Crystal record: BeHg3TeS3 (R3m)

This crystal was modelled from BeHg3Te4 (P-43m; itself a constructed crystal) by replacing 75% of the Te by S in an ordered pattern.

How was it computed?
PBEsol: plane-wave DFT (our DFT code), gave the structure
HSE06: hybrid DFT (VASP), at the PBEsol geometry
SevenNet-0: machine-learned potential, relaxed for itself

Computing times, on virtual CPUs of a shared AMD EPYC server
Method | k-points | One run
PBEsol (our DFT code) | 6×6×6 | 50 s on 1 CPU
r2SCAN (our DFT code) | 6×6×6 | 74 s on 1 CPU
HSE06 (VASP) | 3×3×3 | not given
HSE12s (VASP) | 3×3×3 | not given
SevenNet-0 | n/a | under 1 s on 1 CPU
One run is the wall time to compute the 8-atom cell from scratch, at fixed geometry with those k-points, plus any analysis of its bands, orbitals and charges, which differs between methods.

Spin-orbit coupling is left out of the properties listed below, though the crystal holds Hg and Te. The formation energy's elemental references include the S8 molecule.

What does the calculation predict?
Property | PBEsol | HSE06 | SevenNet-0
Band gap (eV) | 0.37 | 1.28 | n/a
Formation energy (eV/atom) | −0.311 | n/a | −0.263
Volume per atom (Å³) | 24.05 | n/a | 25.44
Bulk modulus (GPa) | 57 | n/a | 42
Harmonic-mean electron mass (m_e) | 0.072 | n/a | n/a

In PBEsol the gap is indirect; the valence edge is mainly S p and Te p; the conduction edge is mainly Hg s and S p.

What is known of its stability?
At 0 K, PBEsol finds a vibration that is very soft or unstable. Its PBEsol energy of mixing from BeHg3Te4 and BeHg3S4 in the P-43m structure is +21 meV/atom.

Where are the atoms?
The crystal is trigonal (R3m). Its primitive cell in extended XYZ format, in Å:
8
Lattice="5.7739 -0.0719 0.0719 -0.0719 5.7739 -0.0719 0.0719 -0.0719 5.7739" pbc="T T T"
Be 0.119 5.583 0.119
S 1.292 1.231 1.292
S 1.292 4.41 4.471
S 4.471 4.41 1.292
Te 4.595 1.107 4.595
Hg 5.679 2.879 2.823
Hg 2.823 0.023 2.823
Hg 2.823 2.879 5.679